Relaxed structures from a DFT study of a regular Zn-O bond near the interface of amorphous HfO2 on amorphous InGaZn4O7

They can include metastable forms and reference structures, such as a clean host or a free molecule. Learned potentials proposed many of the starting structures, and made any amorphous part.

A reaction's end (Ga11H2Hf40In11O158Zn44), relaxed in r2SCAN:
266
Lattice="11 0 0 0 11 0 0 0 26.5684" pbc="T T T"
O 4.405 8.604 0.125
O 2.967 6.459 0.645
O 10.957 7.107 0.559
In 1.471 2.512 0.851
O 6.781 8.964 0.908
O 9.72 9.489 0.878
Zn 7.34 7.101 1.108
Zn 0.159 10.78 1.052
O 6.177 5.543 1.315
Zn 5.892 1.786 1.428
Zn 2.866 8.361 1.422
O 1.298 4.477 1.479
O 1.871 9.961 1.467
O 5.166 10.969 1.522
In 7.989 10.511 1.58
O 10.857 1.567 2.025
Zn 4.424 6.004 1.968
Zn 3.325 0.051 2.166
Zn 10.171 7.917 2.184
O 7.796 1.439 2.308
O 2.621 1.851 2.485
Zn 5.539 9.138 2.492
O 5.383 3.239 2.572
O 8.895 4.119 2.676
Zn 6.916 4.354 2.699
Ga 9.297 2.355 2.776
O 8.424 7.249 2.781
O 4.236 7.801 2.862
Zn 1.466 5.174 3.228
O 3.449 5.421 3.616
O 7.043 9.951 3.578
Zn 0.98 1.833 3.725
In 3.731 3.209 3.747
O 0.11 6.509 3.658
O 10.249 9.172 3.92
O 3.982 10.581 4.026
In 9.04 5.7 4.122
Zn 5.787 0.225 4.393
O 1.714 3.523 4.448
Zn 8.199 8.671 4.433
O 9.952 1.875 4.517
O 7.085 4.874 4.623
Ga 3.624 7.058 4.588
O 2.187 8.353 4.577
Zn 10.125 10.937 4.733
Ga 0.399 7.956 4.777
O 5.032 2.059 5.038
O 1.259 0.294 5.103
Ga 2.73 10.03 5.186
Zn 6.369 3.359 5.491
O 8.268 7.194 5.668
O 5.047 7.388 5.705
Zn 1.042 4.681 5.929
O 10.042 4.954 5.864
Zn 9.557 3.061 6.113
Zn 6.519 6.141 6.094
O 8.889 10.408 6.131
O 2.362 6.088 6.278
O 6.003 10.844 6.397
O 0.081 7.943 6.584
Ga 1.177 1.343 6.658
Zn 4.672 1.307 6.776
O 7.766 2.42 6.752
Zn 5.354 8.982 6.758
O 0.451 2.988 6.939
O 5.353 4.509 6.88
O 3.278 9.481 6.902
Ga 7.678 0.504 6.969
In 9.46 6.574 7.321
O 2.852 1.122 7.4
Zn 10.181 9.566 7.382
Zn 3.706 5.298 7.471
Zn 1.985 7.656 7.564
O 0.11 0.284 7.731
O 7.632 5.53 7.974
In 6.583 3.662 8.434
O 6.34 8.345 8.354
O 5.231 2.027 8.509
Ga 2.656 10.451 8.487
Zn 0.643 3.89 8.732
O 10.69 5.582 8.726
O 7.69 0.277 8.787
O 3.502 6.892 8.838
O 9.384 8.396 8.771
O 2.608 4.144 8.878
O 1.462 9.066 8.879
Zn 3.306 2.354 9.216
Ga 0.244 0.926 9.465
Zn 4.626 8.352 9.464
Zn 5.754 0.566 9.643
In 6.73 6.477 9.6
O 4.212 10.252 9.597
O 2.048 0.773 9.831
O 10.689 2.6 9.831
In 7.686 9.362 9.841
O 5.361 4.894 10.019
In 10.912 8.939 10.322
O 7.369 3.137 10.435
In 3.315 5.494 10.442
Ga 10.235 5.919 10.448
O 10.111 10.898 10.431
Zn 8.254 1.377 10.5
O 8.403 6.146 10.886
O 6.081 8.034 10.866
O 4.059 2.084 11.043
O 0.494 7.103 11.117
O 6.887 0.029 11.155
Zn 5.569 3.341 11.374
In 3.4 0.012 11.529
O 8.93 8.892 11.528
Zn 8.366 4.312 11.705
O 10.375 4.556 11.699
Zn 10.744 2.637 11.788
O 1.647 9.832 11.911
O 3.727 6.95 12.004
O 2.282 4.591 12.058
Zn 2.105 7.993 12.112
Zn 9.402 10.65 12.284
O 9.063 1.622 12.386
Zn 2.767 2.656 12.504
Zn 8.248 7.408 12.571
Ga 5.188 7.955 12.574
O 4.758 9.768 12.641
Zn 0.605 5.545 12.931
O 0.966 1.812 13.031
Zn 6.416 10.871 13.05
O 5.03 3.929 13.131
O 6.499 6.957 13.432
O 3.695 0.993 13.495
O 8.133 4.165 13.621
Zn 3.444 5.056 13.628
Zn 1.152 10.847 13.624
O 1.45 7.177 13.738
O 9.53 6.789 13.896
O 10.29 10.031 13.885
O 6.591 1.655 13.967
Ga 8.319 2.341 13.995
Zn 6.345 4.962 14.153
Zn 10.82 8.151 14.334
O 7.258 9.55 14.272
O 2.787 3.246 14.512
O 10.918 4.48 14.482
Zn 4.101 10.221 14.591
Hf 4.718 2.234 14.844
O 4.545 8.201 14.755
O 2.17 9.728 14.918
Hf 0.835 2.805 14.955
O 9.688 1.85 15.231
Hf 9.271 5.352 15.329
O 3.123 5.741 15.422
Hf 2.609 7.678 15.406
Hf 8.846 10.227 15.402
Hf 6.541 7.846 15.512
O 7.336 5.983 15.651
O 1.396 0.978 15.785
O 5.377 3.997 15.781
O 4.989 0.434 15.921
H 2.259 1.329 16.137
O 0.703 7.819 16.183
O 8.562 8.36 16.152
O 8.24 3.81 16.265
O 7.726 0.502 16.472
O 10.443 9.969 16.56
O 3.637 2.362 16.728
O 1.359 3.533 16.788
Hf 3.263 4.468 17.014
O 5.415 6.592 17.006
Hf 1.429 10.187 16.988
O 6.029 9.033 17.082
O 9.834 5.994 17.169
O 2.951 8.745 17.198
Hf 8.77 2.137 17.291
Hf 6.599 4.773 17.365
H 4.026 1.871 17.466
Hf 10.189 7.979 17.508
Hf 5.986 10.963 17.629
O 1.988 0.664 18.197
O 10.216 0.971 18.243
Hf 4.485 7.848 18.213
O 10.141 3.459 18.28
O 2.964 6.146 18.268
O 7.272 2.935 18.384
O 4.858 4.227 18.368
Hf 0.888 2.291 18.507
O 0.413 9.347 18.676
O 7.681 5.903 18.785
O 8.81 8.697 18.916
O 4.758 9.856 18.926
O 7.565 0.347 18.963
O 5.076 1.467 19.104
O 2.324 3.752 19.134
Hf 9.533 5.141 19.244
O 0.273 6.831 19.311
Hf 9.4 10.622 19.581
O 5.639 7.402 19.845
Hf 4.197 3.222 20.016
Hf 1.873 5.658 20.006
Hf 7.228 2.025 20.338
Hf 7.673 7.7 20.267
Hf 1.103 8.757 20.435
O 0.65 2.007 20.517
O 8.597 3.726 20.527
O 2.798 7.548 20.544
Hf 4.363 10.971 20.496
O 2.418 10.291 20.597
O 9.022 1.181 20.811
O 10.955 4.676 20.757
O 9.004 6.456 20.959
O 3.349 1.672 21.137
O 5.871 3.424 21.082
O 3.536 4.939 21.145
O 10.9 10.351 21.063
O 8.361 9.554 21.279
O 6.17 0.516 21.368
Hf 10.054 2.776 21.563
Hf 4.703 7.413 21.68
Hf 1.606 0.729 21.843
O 4.722 9.464 21.871
O 6.727 8 22.147
O 10.962 7.988 22.087
O 1.418 5.958 22.309
Hf 10.227 5.898 22.481
O 5.728 5.894 22.627
O 7.781 2.486 22.677
Hf 6.599 10.059 22.695
O 10.849 1.155 22.944
O 1.721 3.232 22.942
Hf 9.895 9.872 22.86
Hf 6.54 4.074 22.956
O 1.649 9.705 23.019
Hf 2.938 4.665 23.106
O 10.298 3.941 23.225
O 8.269 5.488 23.427
O 3.567 7.316 23.361
Hf 1.533 7.697 23.502
O 4.623 3.488 23.622
O 8.288 10.885 23.564
O 2.378 0.985 23.783
O 8.848 8.266 23.787
Hf 7.118 7.083 24.086
O 5.726 0.59 24.21
Hf 0.532 2.46 24.497
O 10.951 6.702 24.496
O 6.059 8.893 24.487
Hf 7.744 1.513 24.649
O 10.789 9.667 24.748
Hf 4.068 1.888 24.846
O 2.454 5.678 24.835
Zn 9.138 4.143 24.912
O 7.189 3.592 24.965
Hf 1.854 10.425 25.014
O 9.539 2.09 25.103
O 5.61 6.111 25.245
O 2.144 8.404 25.316
Hf 3.922 7.149 25.464
O 2.399 2.908 25.586
Hf 9.849 8.095 25.657
O 3.674 0.027 25.766
O 10.986 4.096 25.755
O 8.187 6.998 25.91
O 0.818 0.878 26.05
Hf 5.564 10.176 26.052
O 7.278 0.384 26.313
Zn 5.918 4.4 26.263
O 5.127 2.597 26.367
Hf 1.1 5.638 26.403

A reaction's end (Ga11H2Hf40In11O158Zn44), relaxed in r2SCAN:
266
Lattice="11 0 0 0 11 0 0 0 26.5684" pbc="T T T"
O 4.397 8.623 0.144
O 10.955 7.117 0.549
O 2.964 6.481 0.66
In 1.466 2.511 0.857
O 6.783 8.972 0.906
O 9.724 9.497 0.86
Zn 7.346 7.109 1.109
Zn 0.169 10.78 1.052
O 6.181 5.55 1.313
Zn 5.898 1.798 1.433
O 1.3 4.479 1.487
Zn 2.87 8.369 1.456
O 1.87 9.964 1.499
O 5.17 10.982 1.52
In 7.997 10.515 1.579
O 10.857 1.569 2.025
Zn 4.43 6.01 1.972
Zn 3.331 0.06 2.171
Zn 10.171 7.925 2.179
O 7.799 1.445 2.305
O 2.624 1.857 2.488
Zn 5.547 9.141 2.495
O 5.386 3.253 2.571
O 8.899 4.124 2.679
Zn 6.921 4.364 2.699
Ga 9.299 2.36 2.778
O 8.428 7.256 2.779
O 4.251 7.802 2.876
Zn 1.47 5.176 3.235
O 3.453 5.425 3.618
O 7.054 9.957 3.573
Zn 0.984 1.838 3.726
In 3.735 3.215 3.749
O 0.113 6.512 3.652
O 10.26 9.177 3.91
O 3.994 10.576 4.019
In 9.043 5.71 4.124
Zn 5.796 0.229 4.386
O 9.96 1.876 4.516
O 1.719 3.527 4.45
Zn 8.21 8.688 4.452
O 7.088 4.878 4.625
Ga 3.634 7.055 4.599
O 2.195 8.35 4.576
Zn 10.138 10.938 4.73
Ga 0.405 7.957 4.77
O 5.037 2.057 5.03
O 1.27 0.294 5.097
Ga 2.74 10.029 5.178
Zn 6.372 3.359 5.485
O 8.273 7.198 5.668
O 5.054 7.384 5.718
Zn 1.046 4.686 5.933
O 10.046 4.958 5.864
Zn 9.562 3.065 6.111
Zn 6.526 6.139 6.103
O 8.892 10.394 6.114
O 2.372 6.086 6.286
O 6.013 10.84 6.385
O 0.085 7.938 6.575
Ga 1.182 1.346 6.651
O 7.772 2.418 6.739
Zn 4.677 1.297 6.766
Zn 5.364 8.984 6.76
O 0.458 2.991 6.932
O 5.347 4.5 6.877
O 3.297 9.489 6.892
Ga 7.688 0.501 6.956
In 9.462 6.575 7.328
O 2.856 1.126 7.399
Zn 10.194 9.563 7.378
Zn 3.709 5.294 7.489
Zn 1.985 7.649 7.562
O 0.1 0.294 7.713
O 7.622 5.532 7.967
In 6.582 3.655 8.424
O 6.342 8.341 8.362
O 5.239 2.015 8.493
Ga 2.665 10.452 8.474
Zn 0.637 3.88 8.73
O 10.686 5.571 8.73
O 7.702 0.272 8.77
O 9.396 8.387 8.758
O 1.459 9.077 8.844
O 2.602 4.136 8.894
O 3.493 6.887 8.858
Zn 3.317 2.348 9.209
Ga 0.238 0.92 9.452
Zn 4.626 8.348 9.47
In 6.728 6.461 9.609
O 4.202 10.244 9.598
Zn 5.737 0.569 9.659
O 2.042 0.768 9.828
O 10.664 2.59 9.814
In 7.696 9.348 9.819
O 5.347 4.883 10.019
In 10.94 8.93 10.318
Zn 8.268 1.366 10.445
O 7.372 3.128 10.414
O 10.111 10.87 10.401
In 3.296 5.487 10.459
Ga 10.261 5.915 10.462
O 8.416 6.125 10.877
O 6.051 7.996 10.874
O 4.103 2.049 11.017
O 0.53 7.098 11.087
O 6.899 10.997 11.124
Zn 5.583 3.339 11.367
O 8.925 8.858 11.512
In 3.349 10.981 11.527
Zn 8.382 4.293 11.683
O 10.39 4.55 11.712
Zn 10.767 2.635 11.775
O 1.61 9.793 11.921
O 2.29 4.552 12.09
O 3.709 6.883 12.083
Zn 2.074 7.952 12.171
Zn 9.398 10.625 12.248
O 9.072 1.601 12.319
Zn 2.822 2.648 12.463
Zn 8.266 7.37 12.563
Ga 5.177 7.915 12.595
O 4.721 9.725 12.614
O 1.036 1.838 12.951
Zn 0.57 5.448 13.033
Zn 6.386 10.798 12.986
O 5.058 3.936 13.133
O 6.524 6.944 13.436
O 3.713 0.973 13.465
O 8.118 4.112 13.594
Zn 3.483 5.094 13.606
Zn 1.081 10.863 13.662
O 1.411 7.101 13.775
O 6.532 1.606 13.875
Ga 8.261 2.282 13.897
O 9.555 6.686 13.874
O 10.245 9.971 13.855
Zn 6.365 4.947 14.147
Zn 10.777 8.117 14.316
O 7.207 9.551 14.274
O 10.884 4.275 14.541
O 2.921 3.189 14.568
Zn 4.104 10.184 14.565
O 4.545 8.156 14.735
Hf 4.762 2.16 14.818
O 2.202 9.678 14.864
Hf 1.045 2.684 14.967
O 9.379 1.569 15.193
Hf 9.293 5.279 15.337
O 3.117 5.715 15.417
Hf 2.605 7.668 15.426
Hf 8.796 10.302 15.352
Hf 6.546 7.814 15.517
O 1.049 0.822 15.553
O 7.323 5.927 15.647
O 4.934 0.409 15.926
O 5.333 3.899 15.855
O 8.524 8.348 16.111
O 0.68 7.92 16.164
O 8.239 3.775 16.253
O 7.613 0.427 16.544
O 10.316 9.982 16.587
O 1.485 3.459 16.813
Hf 1.342 10.248 16.819
O 3.734 2.303 17.038
Hf 3.316 4.5 17.041
O 5.38 6.543 17.011
O 9.849 6.013 17.145
O 5.975 8.984 17.091
Hf 8.727 2.076 17.23
O 2.936 8.756 17.18
H 2.982 1.6 17.323
Hf 6.601 4.748 17.372
Hf 10.137 8.021 17.471
Hf 5.943 10.904 17.646
H 4.438 2.103 17.707
O 2.004 0.797 17.974
O 10.14 3.492 18.188
Hf 4.444 7.837 18.215
O 10.184 1.003 18.257
O 7.242 2.874 18.345
O 2.942 6.142 18.251
O 4.871 4.244 18.441
Hf 0.821 2.354 18.527
O 0.381 9.415 18.636
O 7.679 5.872 18.764
O 8.787 8.678 18.916
O 7.511 0.275 19.008
O 4.723 9.834 18.963
O 5.082 1.479 19.141
O 2.293 3.774 19.207
Hf 9.528 5.141 19.222
O 0.293 6.876 19.327
Hf 9.382 10.608 19.569
O 5.639 7.394 19.841
Hf 1.848 5.676 20.037
Hf 4.174 3.266 20.089
Hf 7.203 2 20.304
Hf 7.66 7.705 20.282
Hf 1.086 8.771 20.368
O 0.613 2.007 20.526
O 8.597 3.694 20.453
O 2.802 7.578 20.511
O 2.388 10.336 20.529
Hf 4.35 10.971 20.519
O 10.94 4.685 20.742
O 8.99 1.155 20.813
O 8.986 6.441 20.951
O 5.883 3.413 21.105
O 10.885 10.351 21.053
O 3.334 1.681 21.154
O 3.569 5.007 21.159
O 8.354 9.537 21.279
O 6.151 0.528 21.4
Hf 9.994 2.763 21.581
Hf 4.695 7.403 21.669
Hf 1.584 0.725 21.835
O 4.693 9.464 21.885
O 10.956 8.006 22.068
O 6.704 8.01 22.155
O 1.417 5.98 22.292
Hf 10.229 5.909 22.472
O 5.741 5.893 22.633
O 7.85 2.523 22.679
Hf 6.574 10.068 22.717
Hf 9.872 9.87 22.839
O 10.843 1.167 22.945
O 1.752 3.297 22.976
Hf 6.557 4.078 22.963
O 1.681 9.732 22.991
Hf 2.973 4.724 23.134
O 10.307 3.955 23.215
O 3.552 7.276 23.348
O 8.273 5.496 23.431
Hf 1.524 7.73 23.478
O 4.632 3.504 23.629
O 8.277 10.893 23.559
O 2.36 1.02 23.777
O 8.83 8.275 23.784
Hf 7.106 7.085 24.088
O 5.728 0.599 24.216
Hf 0.552 2.482 24.487
O 10.953 6.719 24.476
O 6.035 8.893 24.499
Hf 7.761 1.518 24.659
O 10.803 9.653 24.711
Hf 4.066 1.906 24.848
Zn 9.146 4.152 24.907
O 2.458 5.685 24.867
O 7.191 3.594 24.968
Hf 1.853 10.446 24.994
O 9.55 2.102 25.105
O 5.596 6.122 25.249
O 2.161 8.428 25.289
Hf 3.912 7.174 25.474
O 2.404 2.91 25.607
Hf 9.848 8.1 25.644
O 3.67 0.038 25.755
O 10.991 4.108 25.751
O 8.187 7.001 25.905
O 0.817 0.878 26.047
Hf 5.56 10.189 26.063
O 7.287 0.387 26.312
Zn 5.917 4.41 26.263
O 5.131 2.603 26.368
Hf 1.101 5.642 26.42

A reaction's end (Ga11H2Hf40In11O158Zn44), relaxed in r2SCAN:
266
Lattice="11 0 0 0 11 0 0 0 26.5684" pbc="T T T"
O 4.401 8.607 0.127
O 10.961 7.111 0.545
O 2.965 6.466 0.645
In 1.469 2.507 0.853
O 6.782 8.967 0.906
O 9.724 9.49 0.864
Zn 7.343 7.104 1.105
Zn 0.166 10.776 1.051
O 6.178 5.547 1.318
Zn 5.896 1.788 1.433
Zn 2.865 8.362 1.425
O 1.294 4.476 1.477
O 1.866 9.957 1.498
O 5.165 10.972 1.525
In 7.995 10.511 1.576
O 10.857 1.565 2.025
Zn 4.424 6.009 1.966
Zn 3.326 0.052 2.173
Zn 10.176 7.917 2.174
O 7.799 1.438 2.31
O 2.621 1.853 2.488
Zn 5.542 9.139 2.489
O 5.391 3.24 2.582
O 8.898 4.12 2.675
Zn 6.921 4.359 2.697
Ga 9.299 2.356 2.774
O 8.429 7.25 2.776
O 4.24 7.803 2.865
Zn 1.466 5.174 3.225
O 3.449 5.425 3.616
O 7.047 9.952 3.574
Zn 0.981 1.835 3.728
In 3.731 3.212 3.747
O 0.111 6.512 3.653
O 10.251 9.175 3.915
O 3.984 10.578 4.03
In 9.043 5.704 4.12
Zn 5.789 0.223 4.39
O 1.714 3.526 4.449
Zn 8.202 8.672 4.428
O 9.955 1.876 4.515
O 7.089 4.876 4.623
Ga 3.629 7.062 4.587
O 2.187 8.351 4.582
Zn 10.125 10.938 4.73
Ga 0.398 7.957 4.775
O 5.028 2.054 5.035
O 1.26 0.295 5.107
Ga 2.73 10.03 5.186
Zn 6.364 3.358 5.476
O 8.268 7.197 5.664
O 5.045 7.388 5.714
Zn 1.041 4.682 5.932
O 10.042 4.957 5.864
Zn 9.555 3.063 6.107
Zn 6.52 6.141 6.092
O 8.891 10.412 6.129
O 2.358 6.089 6.288
O 6.006 10.838 6.393
O 0.077 7.944 6.582
Ga 1.173 1.342 6.662
O 7.764 2.422 6.743
Zn 4.669 1.295 6.77
Zn 5.352 8.983 6.765
O 0.446 2.987 6.938
O 5.346 4.509 6.866
O 3.278 9.486 6.904
Ga 7.676 0.506 6.966
In 9.456 6.576 7.321
O 2.849 1.126 7.409
Zn 10.177 9.567 7.382
Zn 3.705 5.299 7.473
Zn 1.979 7.658 7.564
O 0.11 0.283 7.738
O 7.62 5.543 7.969
In 6.583 3.664 8.413
O 6.331 8.348 8.373
O 5.239 2.024 8.491
Ga 2.651 10.453 8.489
Zn 0.628 3.88 8.735
O 10.675 5.572 8.729
O 7.692 0.277 8.783
O 9.38 8.393 8.767
O 2.596 4.138 8.875
O 3.491 6.9 8.854
O 1.458 9.069 8.877
Zn 3.316 2.355 9.197
Ga 0.232 0.922 9.473
Zn 4.617 8.363 9.48
In 6.718 6.474 9.608
O 4.199 10.26 9.604
Zn 5.738 0.583 9.666
O 2.038 0.78 9.841
O 10.663 2.593 9.835
In 7.678 9.357 9.836
O 5.343 4.893 9.987
In 10.909 8.931 10.321
O 7.376 3.138 10.409
In 3.296 5.491 10.435
O 10.101 10.881 10.428
Zn 8.271 1.379 10.46
Ga 10.229 5.914 10.452
O 8.392 6.129 10.891
O 6.044 8.011 10.889
O 4.106 2.066 11.011
O 6.897 0.018 11.146
O 0.496 7.097 11.106
Zn 5.592 3.362 11.351
In 3.349 0.023 11.531
O 8.91 8.86 11.525
Zn 8.37 4.292 11.702
O 10.372 4.556 11.709
Zn 10.764 2.645 11.801
O 1.611 9.811 11.912
O 2.271 4.592 12.057
O 3.713 6.897 12.08
Zn 2.085 7.972 12.129
Zn 9.346 10.632 12.268
O 9.064 1.619 12.35
Zn 2.837 2.693 12.444
Zn 8.243 7.375 12.583
Ga 5.17 7.95 12.613
O 4.699 9.761 12.614
O 1.035 1.843 12.989
Zn 0.556 5.544 12.971
Zn 6.353 10.844 13.011
O 5.07 4.002 13.079
O 3.672 1.02 13.499
Zn 3.521 5.195 13.547
O 6.499 6.959 13.466
O 8.134 4.112 13.621
Zn 1.063 10.857 13.586
O 1.401 7.186 13.754
O 6.522 1.623 13.925
Ga 8.244 2.279 13.934
O 9.554 6.695 13.878
O 10.201 10.011 13.887
Zn 6.361 4.959 14.165
Zn 10.744 8.154 14.328
O 7.167 9.545 14.26
O 2.958 3.32 14.467
O 10.93 4.339 14.5
Zn 4.057 10.21 14.562
O 4.491 8.194 14.717
Hf 4.738 2.205 14.882
Hf 1.137 2.866 14.937
O 2.12 9.804 14.928
O 9.335 1.497 15.235
Hf 9.277 5.271 15.336
O 3.11 5.769 15.399
Hf 2.57 7.694 15.418
Hf 8.703 10.267 15.39
H 10.747 0.994 15.452
Hf 6.503 7.818 15.548
O 0.748 0.954 15.596
O 7.358 5.95 15.669
O 5.379 4.028 15.798
O 4.878 0.385 15.903
O 8.471 8.342 16.147
O 0.646 7.901 16.159
O 8.258 3.73 16.256
O 7.531 0.45 16.529
O 10.287 9.97 16.585
O 3.846 2.433 16.821
O 1.499 3.53 16.791
Hf 1.316 10.234 16.888
Hf 3.4 4.515 17.009
O 5.39 6.594 16.996
O 9.845 5.991 17.136
O 5.929 9.053 17.08
H 3.257 1.726 17.159
O 2.896 8.773 17.185
Hf 8.673 2.048 17.33
Hf 6.635 4.771 17.387
Hf 10.12 7.999 17.482
Hf 5.849 0.013 17.647
O 2.004 0.789 17.912
O 10.206 0.985 18.243
O 10.149 3.469 18.214
Hf 4.448 7.885 18.208
O 2.966 6.165 18.257
O 7.256 2.971 18.412
O 4.919 4.316 18.436
Hf 0.867 2.354 18.481
O 0.397 9.382 18.63
O 7.711 5.929 18.775
O 8.786 8.707 18.922
O 7.569 0.406 18.954
O 4.71 9.869 18.97
O 5.136 1.472 19.22
O 2.342 3.756 19.158
Hf 9.558 5.14 19.233
O 0.273 6.85 19.303
Hf 9.382 10.63 19.578
O 5.635 7.417 19.83
Hf 4.213 3.219 20.006
Hf 1.886 5.669 19.998
Hf 7.669 7.688 20.266
Hf 7.216 2.024 20.38
Hf 1.095 8.77 20.383
O 0.663 1.992 20.483
O 8.626 3.718 20.505
O 2.795 7.572 20.528
O 2.401 10.33 20.536
Hf 4.376 10.977 20.559
O 10.982 4.669 20.726
O 9.026 1.175 20.831
O 9.01 6.445 20.956
O 10.895 10.35 21.044
O 5.868 3.439 21.106
O 3.55 4.976 21.145
O 3.353 1.677 21.166
O 8.357 9.547 21.282
O 6.196 0.499 21.417
Hf 10.077 2.772 21.547
Hf 4.7 7.397 21.669
Hf 1.607 0.728 21.835
O 4.716 9.452 21.901
O 6.725 7.983 22.143
O 10.965 8.004 22.067
O 1.412 5.968 22.301
Hf 10.234 5.902 22.477
O 5.725 5.893 22.637
O 7.769 2.49 22.675
Hf 6.614 10.03 22.716
Hf 9.892 9.873 22.839
O 10.854 1.161 22.93
O 1.719 3.252 22.939
Hf 6.529 4.076 22.975
O 1.675 9.725 22.993
Hf 2.943 4.682 23.1
O 10.297 3.946 23.203
O 3.56 7.299 23.349
O 8.269 5.485 23.436
Hf 1.532 7.717 23.477
O 4.614 3.494 23.636
O 8.292 10.884 23.57
O 2.374 1.003 23.783
O 8.838 8.271 23.779
Hf 7.116 7.075 24.09
O 5.721 0.59 24.232
Hf 0.537 2.467 24.489
O 10.952 6.712 24.475
O 6.056 8.885 24.499
Hf 7.745 1.512 24.648
O 10.802 9.658 24.718
O 2.458 5.675 24.84
Hf 4.065 1.893 24.856
Zn 9.136 4.145 24.9
O 7.186 3.586 24.977
Hf 1.854 10.434 24.998
O 9.542 2.094 25.089
O 5.606 6.111 25.25
O 2.152 8.414 25.295
Hf 3.917 7.154 25.459
O 2.391 2.91 25.594
Hf 9.852 8.098 25.642
O 10.981 4.104 25.74
O 3.665 0.029 25.772
O 8.192 7 25.908
O 0.815 0.873 26.046
Hf 5.56 10.182 26.057
O 7.28 0.388 26.317
Zn 5.913 4.401 26.271
O 5.114 2.604 26.382
Hf 1.101 5.634 26.4
